Relaxed structures from a DFT study of the reaction O-H* + SiMeCl3 → O-SiMeCl2* + HCl (first ligand exchange) on α-cristobalite SiO2(101) with 4.9 single silanols per nm²

They can include metastable forms, forms that only their symmetry keeps from distorting, and reference structures, such as a clean host or a free molecule. Many lattices were held, and may come from another functional. Learned potentials proposed many of the starting structures, and made any amorphous part.

A slab (1 C, 2 Cl, 18 H, 64 O and 33 Si atoms), relaxed in r2SCAN+rVV10 with the first 40 atoms held:
118
Lattice="12.8567 0 0 -2.0524 12.6918 0 0 0 27.5" pbc="T T F"
H 7.08 2.814 6
H 3.353 5.987 6
H -0.375 9.16 6
H 8.755 12.333 6
H 1.73 0.184 6.474
H 10.859 3.357 6.474
H 7.132 6.53 6.474
H 3.405 9.703 6.474
O 5.86 1.102 7.332
O 2.133 4.275 7.332
O 11.262 7.448 7.332
O 7.535 10.621 7.332
Si 6.589 2.542 7.355
Si 2.862 5.715 7.355
Si -0.866 8.888 7.355
Si 8.264 12.061 7.355
Si 2.254 0.295 7.843
O 9.267 0.518 7.773
Si 11.383 3.467 7.843
O 5.539 3.691 7.773
Si 7.656 6.64 7.843
O 1.812 6.864 7.773
Si 3.929 9.813 7.843
O 10.941 10.037 7.773
O 0 2.816 7.898
O 9.129 5.989 7.898
O 5.402 9.162 7.898
O 1.675 12.335 7.898
Si 5.232 0.017 8.345
O 2.383 1.84 8.29
Si 1.505 3.19 8.345
O 11.512 5.013 8.29
Si 10.634 6.363 8.345
O 7.785 8.186 8.29
Si 6.907 9.536 8.345
O 4.058 11.358 8.29
O 7.806 2.577 8.414
O 4.078 5.75 8.414
O 0.351 8.923 8.414
O 9.481 12.096 8.414
Si 9.107 1.719 8.854
O 10.409 2.676 8.864
Si 5.379 4.893 8.854
O 6.681 5.848 8.865
Si 1.651 8.065 8.853
O 2.953 9.022 8.867
Si 10.774 11.238 8.85
O -0.772 12.186 8.868
O 5.244 0.638 9.84
O 1.527 3.829 9.823
O 10.671 7.009 9.821
O 6.939 10.175 9.822
O 10.52 10.664 10.338
O 8.929 1.152 10.356
O 5.187 4.328 10.356
O 1.462 7.488 10.352
O 0.112 2.128 11.242
O 9.217 5.322 11.208
O 5.455 8.519 11.222
Si 4.603 0.403 11.303
Si 0.867 3.562 11.265
Si 9.992 6.744 11.254
Si 6.258 9.928 11.257
O 1.732 11.691 11.267
O -0.168 4.758 11.601
O 8.959 7.938 11.587
O 5.252 11.144 11.584
O 3.602 1.621 11.66
Si 9.405 1.359 11.893
Si 5.672 4.544 11.889
Si 1.924 7.687 11.892
Si 11.026 10.833 11.864
O -0.359 10.181 11.996
O 10.879 0.75 12.137
O 7.145 3.934 12.126
O 3.402 7.098 12.15
O 9.521 2.925 12.279
O 5.787 6.112 12.267
O 2.019 9.253 12.288
Si 1.157 10.616 12.325
O -1.674 12.388 12.274
O 5.762 0.388 12.43
Si 12.433 1.096 12.384
O 2.032 3.61 12.383
Si 8.692 4.305 12.365
O 11.147 6.758 12.388
Si 4.949 7.487 12.372
O 7.412 9.924 12.391
Si -0.395 5.885 12.744
Si 8.725 9.049 12.745
O 8.348 0.58 12.831
Si 3.356 2.769 12.781
O 4.629 3.766 12.849
O 0.877 6.886 12.834
O 10 10.042 12.835
Si 5.053 12.236 12.771
O -0.185 1.787 13.841
O 8.914 5.029 13.812
O 5.176 8.194 13.828
O 1.283 11.299 13.787
H 0.713 1.724 14.198
O 2.966 2.137 14.223
H 9.811 4.965 14.172
O -0.74 5.17 14.167
H 6.084 8.154 14.167
O 8.371 8.305 14.15
H 5.042 10.537 14.209
O 4.863 11.485 14.192
H -0.377 4.289 14.32
H 8.693 7.4 14.262
H 3.564 1.537 14.689
H 1.53 8.57 15.326
H 3.096 9.393 15.44
Si 1.249 10.984 15.374
C 2.064 9.399 15.801
Cl -0.708 10.992 15.961
Cl 2.172 12.575 16.289
H 2.068 9.232 16.88

A slab (1 C, 2 Cl, 18 H, 64 O and 33 Si atoms), relaxed in r2SCAN+rVV10 with the first 40 atoms held:
118
Lattice="12.8567 0 0 -2.0524 12.6918 0 0 0 27.5" pbc="T T F"
H 7.08 2.814 6
H 3.353 5.987 6
H -0.375 9.16 6
H 8.755 12.333 6
H 1.73 0.184 6.474
H 10.859 3.357 6.474
H 7.132 6.53 6.474
H 3.405 9.703 6.474
O 5.86 1.102 7.332
O 2.133 4.275 7.332
O 11.262 7.448 7.332
O 7.535 10.621 7.332
Si 6.589 2.542 7.355
Si 2.862 5.715 7.355
Si -0.866 8.888 7.355
Si 8.264 12.061 7.355
Si 2.254 0.295 7.843
O 9.267 0.518 7.773
Si 11.383 3.467 7.843
O 5.539 3.691 7.773
Si 7.656 6.64 7.843
O 1.812 6.864 7.773
Si 3.929 9.813 7.843
O 10.941 10.037 7.773
O 0 2.816 7.898
O 9.129 5.989 7.898
O 5.402 9.162 7.898
O 1.675 12.335 7.898
Si 5.232 0.017 8.345
O 2.383 1.84 8.29
Si 1.505 3.19 8.345
O 11.512 5.013 8.29
Si 10.634 6.363 8.345
O 7.785 8.186 8.29
Si 6.907 9.536 8.345
O 4.058 11.358 8.29
O 7.806 2.577 8.414
O 4.078 5.75 8.414
O 0.351 8.923 8.414
O 9.481 12.096 8.414
Si 10.775 11.238 8.848
Si 9.108 1.719 8.855
O 10.409 2.677 8.863
Si 5.379 4.893 8.854
O 6.682 5.848 8.865
Si 1.65 8.065 8.852
O 2.953 9.021 8.867
O -0.773 12.187 8.869
O 5.247 0.64 9.838
O 1.524 3.833 9.822
O 10.676 7.013 9.818
O 6.93 10.176 9.824
O 1.451 7.482 10.347
O 10.522 10.654 10.332
O 8.944 1.148 10.357
O 5.189 4.328 10.358
O 9.23 5.319 11.203
O 5.482 8.505 11.237
Si 4.617 0.397 11.305
O 0.132 2.123 11.253
Si 0.875 3.564 11.269
Si 10.001 6.743 11.251
Si 6.27 9.922 11.272
O 1.747 11.684 11.266
O -0.167 4.748 11.62
O 8.965 7.933 11.587
O 5.256 11.126 11.621
O 3.608 1.608 11.667
Si 9.422 1.359 11.894
Si 5.684 4.538 11.889
Si 1.934 7.676 11.881
Si 11.042 10.82 11.852
O -0.343 10.167 11.984
O 7.158 3.927 12.116
O 3.41 7.073 12.105
O 10.896 0.749 12.152
O 9.541 2.926 12.275
O 5.797 6.101 12.28
O 2.041 9.243 12.268
Si 1.174 10.6 12.315
O -1.658 12.374 12.266
O 5.777 0.381 12.426
Si 12.453 1.085 12.387
O 2.049 3.615 12.378
Si 8.705 4.302 12.359
O 11.157 6.764 12.384
Si 4.948 7.472 12.373
O 7.44 9.925 12.39
Si -0.388 5.892 12.749
Si 8.744 9.042 12.748
O 8.363 0.589 12.834
Si 3.367 2.767 12.776
O 0.892 6.879 12.829
O 10.028 10.031 12.838
Si 5.072 12.241 12.791
O 4.648 3.75 12.851
O 8.923 5.028 13.806
O 5.113 8.174 13.834
O 1.291 11.277 13.782
O -0.141 1.745 13.855
H 0.787 1.784 14.136
O 2.955 2.141 14.218
H 9.821 4.969 14.165
O -0.755 5.2 14.178
H 8.684 7.377 14.241
H 6.008 8.199 14.199
O 8.421 8.303 14.16
O 4.941 11.546 14.243
H 4.727 10.606 14.282
H -0.329 4.364 14.396
H 3.549 1.55 14.701
H -1.221 10.162 15.258
Si 1.056 11.024 15.362
H -1.206 11.922 15.467
C -0.729 10.989 15.781
Cl 1.996 9.297 15.903
Cl 1.999 12.575 16.328
H -0.887 10.862 16.853

A slab (1 C, 2 Cl, 18 H, 64 O and 33 Si atoms), relaxed in r2SCAN+rVV10 with the first 40 atoms held:
118
Lattice="12.8567 0 0 -2.0524 12.6918 0 0 0 27.5" pbc="T T F"
H 7.08 2.814 6
H 3.353 5.987 6
H -0.375 9.16 6
H 8.755 12.333 6
H 1.73 0.184 6.474
H 10.859 3.357 6.474
H 7.132 6.53 6.474
H 3.405 9.703 6.474
O 5.86 1.102 7.332
O 2.133 4.275 7.332
O 11.262 7.448 7.332
O 7.535 10.621 7.332
Si 6.589 2.542 7.355
Si 2.862 5.715 7.355
Si -0.866 8.888 7.355
Si 8.264 12.061 7.355
Si 2.254 0.295 7.843
O 9.267 0.518 7.773
Si 11.383 3.467 7.843
O 5.539 3.691 7.773
Si 7.656 6.64 7.843
O 1.812 6.864 7.773
Si 3.929 9.813 7.843
O 10.941 10.037 7.773
O 0 2.816 7.898
O 9.129 5.989 7.898
O 5.402 9.162 7.898
O 1.675 12.335 7.898
Si 5.232 0.017 8.345
O 2.383 1.84 8.29
Si 1.505 3.19 8.345
O 11.512 5.013 8.29
Si 10.634 6.363 8.345
O 7.785 8.186 8.29
Si 6.907 9.536 8.345
O 4.058 11.358 8.29
O 7.806 2.577 8.414
O 4.078 5.75 8.414
O 0.351 8.923 8.414
O 9.481 12.096 8.414
Si 1.647 8.064 8.85
Si 10.777 11.239 8.845
Si 9.107 1.719 8.854
O 10.409 2.675 8.865
Si 5.378 4.894 8.856
O 6.682 5.847 8.866
O 2.953 9.018 8.869
O -0.771 12.188 8.868
O 5.261 0.642 9.838
O 1.545 3.829 9.823
O 10.654 7.002 9.826
O 6.957 10.152 9.832
O 1.414 7.487 10.341
O 10.539 10.662 10.332
O 8.93 1.136 10.351
O 5.18 4.341 10.363
O 0.129 2.117 11.218
O 1.815 11.634 11.249
Si 4.637 0.372 11.3
Si 0.892 3.544 11.265
O 9.255 5.313 11.26
Si 10.019 6.741 11.286
O 5.506 8.487 11.269
Si 6.321 9.888 11.286
O -0.142 4.732 11.617
O 5.304 11.099 11.613
O 3.609 1.555 11.683
O 8.995 7.931 11.654
Si 11.083 10.839 11.843
Si 9.437 1.337 11.878
Si 5.686 4.52 11.894
Si 1.944 7.637 11.861
O 3.42 7.012 11.996
O -0.305 10.171 11.955
O 10.912 0.717 12.098
O 7.161 3.898 12.077
O -1.605 12.395 12.247
O 9.546 2.898 12.267
O 5.783 6.071 12.34
O 2.067 9.197 12.294
Si 1.215 10.565 12.298
O 5.805 0.366 12.422
Si 12.461 1.079 12.356
O 2.056 3.561 12.386
Si 8.7 4.271 12.377
O 11.206 6.754 12.385
Si 4.933 7.444 12.375
O 7.471 9.89 12.418
O 8.396 0.55 12.836
Si 3.378 2.724 12.786
O 4.662 3.703 12.845
Si -0.358 5.863 12.758
O 0.929 6.846 12.843
Si 8.814 9.065 12.807
O 10.074 10.079 12.839
Si 5.097 12.216 12.759
O -0.182 1.767 13.819
O 1.33 11.257 13.762
O 8.83 4.925 13.857
O 5.064 8.083 13.862
H 5.043 9.042 13.973
O 4.915 11.373 14.141
H 0.7 1.674 14.206
O 3.006 2.101 14.241
H 9.722 5.067 14.201
O -0.695 5.158 14.185
H -0.393 4.251 14.311
O 8.714 8.425 14.285
H 8.086 7.708 14.419
H 3.648 1.558 14.712
H 4.527 11.81 14.907
Si 1.21 11.012 15.349
H 1.012 8.595 15.417
H 2.709 9.097 15.5
C 1.7 9.323 15.86
Cl -0.678 11.485 15.939
Cl 2.471 12.424 16.207
H 1.677 9.205 16.944

A slab (1 C, 2 Cl, 18 H, 64 O and 33 Si atoms), relaxed in r2SCAN+rVV10 with the first 40 atoms held:
118
Lattice="12.8567 0 0 -2.0524 12.6918 0 0 0 27.5" pbc="T T F"
H 7.08 2.814 6
H 3.353 5.987 6
H -0.375 9.16 6
H 8.755 12.333 6
H 1.73 0.184 6.474
H 10.859 3.357 6.474
H 7.132 6.53 6.474
H 3.405 9.703 6.474
O 5.86 1.102 7.332
O 2.133 4.275 7.332
O 11.262 7.448 7.332
O 7.535 10.621 7.332
Si 6.589 2.542 7.355
Si 2.862 5.715 7.355
Si -0.866 8.888 7.355
Si 8.264 12.061 7.355
Si 2.254 0.294 7.843
O 9.266 0.518 7.774
Si 11.383 3.467 7.843
O 5.539 3.691 7.774
Si 7.656 6.64 7.843
O 1.812 6.864 7.774
Si 3.929 9.813 7.843
O 10.942 10.037 7.774
O 0 2.816 7.898
O 9.129 5.989 7.898
O 5.402 9.162 7.898
O 1.675 12.335 7.898
Si 5.232 0.017 8.345
O 2.383 1.84 8.29
Si 1.505 3.19 8.345
O 11.512 5.013 8.29
Si 10.634 6.363 8.345
O 7.785 8.186 8.29
Si 6.907 9.536 8.345
O 4.058 11.358 8.29
O 7.806 2.577 8.414
O 4.078 5.75 8.414
O 0.351 8.923 8.414
O 9.48 12.096 8.414
Si 10.775 11.238 8.85
Si 9.107 1.719 8.854
O 10.408 2.676 8.865
Si 5.379 4.893 8.854
O 6.681 5.849 8.866
Si 1.651 8.065 8.853
O 2.954 9.022 8.868
O -0.773 12.187 8.869
O 5.245 0.641 9.839
O 1.526 3.831 9.823
O 10.665 7.009 9.822
O 6.939 10.178 9.822
O 10.529 10.659 10.337
O 8.927 1.144 10.351
O 5.191 4.325 10.356
O 1.462 7.49 10.354
O 0.106 2.14 11.249
O 9.219 5.329 11.223
O 5.466 8.518 11.226
Si 4.605 0.409 11.303
Si 0.868 3.57 11.268
Si 9.993 6.751 11.26
Si 6.26 9.933 11.258
O 1.739 11.694 11.272
O -0.162 4.771 11.606
O 8.963 7.947 11.599
O 5.249 11.144 11.587
O 3.601 1.624 11.658
Si 9.41 1.351 11.886
Si 5.679 4.54 11.888
Si 1.932 7.691 11.891
Si 11.038 10.838 11.861
O -0.349 10.184 12.006
O 10.884 0.738 12.126
O 7.15 3.928 12.126
O 3.41 7.097 12.143
O 9.53 2.918 12.262
O 5.794 6.108 12.264
O 2.031 9.255 12.29
Si 1.168 10.617 12.331
O -1.659 12.395 12.26
O 5.767 0.4 12.426
Si 12.434 1.095 12.382
O 2.035 3.616 12.384
Si 8.699 4.296 12.368
O 11.152 6.771 12.391
Si 4.957 7.484 12.372
O 7.417 9.939 12.391
Si -0.389 5.899 12.747
Si 8.73 9.067 12.748
O 8.355 0.577 12.83
Si 3.358 2.773 12.78
O 4.634 3.765 12.849
O 0.886 6.895 12.838
O 10.009 10.055 12.835
Si 5.052 12.242 12.77
O -0.195 1.767 13.847
O 8.923 4.993 13.827
O 5.181 8.184 13.831
O 1.3 11.297 13.795
H 0.7 1.697 14.21
O 2.97 2.14 14.222
H 9.823 4.933 14.178
O -0.74 5.194 14.173
H 6.089 8.144 14.17
O 8.37 8.342 14.162
H 5.052 10.556 14.224
O 4.848 11.498 14.193
H 8.745 7.468 14.323
H -0.327 4.344 14.366
H 3.57 1.546 14.691
H 1.487 8.592 15.403
Si 1.214 11.01 15.384
H 3.052 9.418 15.538
C 2.01 9.432 15.872
Cl -0.762 11.04 15.904
Cl 2.123 12.603 16.309
H 1.984 9.295 16.956

A slab (1 C, 2 Cl, 18 H, 64 O and 33 Si atoms), relaxed in r2SCAN+rVV10 with the first 40 atoms held:
118
Lattice="12.8567 0 0 -2.0524 12.6918 0 0 0 27.5" pbc="T T F"
H 7.08 2.814 6
H 3.353 5.987 6
H -0.375 9.16 6
H 8.755 12.333 6
H 1.73 0.184 6.474
H 10.859 3.357 6.474
H 7.132 6.53 6.474
H 3.405 9.703 6.474
O 5.86 1.102 7.332
O 2.133 4.275 7.332
O 11.262 7.448 7.332
O 7.535 10.621 7.332
Si 6.589 2.542 7.355
Si 2.862 5.715 7.355
Si -0.866 8.888 7.355
Si 8.264 12.061 7.355
Si 2.254 0.295 7.843
O 9.267 0.518 7.773
Si 11.383 3.467 7.843
O 5.539 3.691 7.773
Si 7.656 6.64 7.843
O 1.812 6.864 7.773
Si 3.929 9.813 7.843
O 10.941 10.037 7.773
O 0 2.816 7.898
O 9.129 5.989 7.898
O 5.402 9.162 7.898
O 1.675 12.335 7.898
Si 5.232 0.017 8.345
O 2.383 1.84 8.29
Si 1.505 3.19 8.345
O 11.512 5.013 8.29
Si 10.634 6.363 8.345
O 7.785 8.186 8.29
Si 6.907 9.536 8.345
O 4.058 11.358 8.29
O 7.806 2.577 8.414
O 4.078 5.75 8.414
O 0.351 8.923 8.414
O 9.481 12.096 8.414
Si 9.109 1.722 8.848
Si 10.776 11.238 8.85
O 10.409 2.679 8.864
Si 5.378 4.89 8.853
O 6.679 5.849 8.865
Si 1.651 8.067 8.857
O 2.955 9.02 8.867
O -0.773 12.188 8.868
O 5.262 0.633 9.838
O 1.535 3.833 9.823
O 10.663 7.015 9.819
O 6.912 10.163 9.833
O 8.942 1.147 10.347
O 5.191 4.289 10.342
O 10.53 10.666 10.34
O 1.453 7.516 10.365
O 0.114 2.137 11.234
O 9.182 5.354 11.205
Si 4.594 0.38 11.283
Si 0.875 3.568 11.266
Si 9.983 6.76 11.254
O 5.466 8.526 11.296
Si 6.26 9.936 11.289
O 1.752 11.657 11.252
O 3.577 1.591 11.613
O -0.161 4.76 11.604
O 8.968 7.967 11.6
O 5.263 11.162 11.627
Si 9.431 1.389 11.872
Si 5.671 4.504 11.875
Si 1.923 7.691 11.908
Si 11.051 10.846 11.861
O -0.337 10.198 12.001
O 10.889 0.758 12.144
O 7.149 3.903 12.125
O 3.394 7.074 12.131
O 9.557 2.957 12.23
O 5.778 6.074 12.224
O 2.027 9.246 12.349
O -1.657 12.404 12.263
O 5.744 0.396 12.426
Si 12.445 1.106 12.378
O 2.038 3.597 12.391
Si 8.689 4.313 12.353
O 11.14 6.755 12.385
Si 4.941 7.445 12.394
O 7.435 9.961 12.402
Si 1.177 10.62 12.362
Si -0.4 5.887 12.744
O 8.354 0.644 12.817
Si 3.353 2.724 12.752
O 4.63 3.713 12.831
O 0.872 6.882 12.838
Si 8.746 9.083 12.754
O 10.025 10.069 12.843
Si 5.067 12.303 12.755
O -0.17 1.792 13.838
O 8.918 5.011 13.811
O 1.256 11.377 13.8
O 5.134 8.04 13.891
H 9.829 4.971 14.143
H 0.742 1.759 14.165
O 2.994 2.013 14.173
O -0.763 5.17 14.162
H 6.047 8.173 14.178
O 8.403 8.359 14.174
O 4.93 11.584 14.196
H 3.386 1.148 14.349
H -0.389 4.295 14.325
H 8.712 7.453 14.296
H 1.816 11.031 14.504
Si 5.018 11.635 15.804
H 6.793 9.991 16.105
H 5.181 9.251 16.225
Cl 8.065 0.628 16.381
C 5.781 10.123 16.5
Cl 3.079 11.809 16.496
H 5.838 10.183 17.589
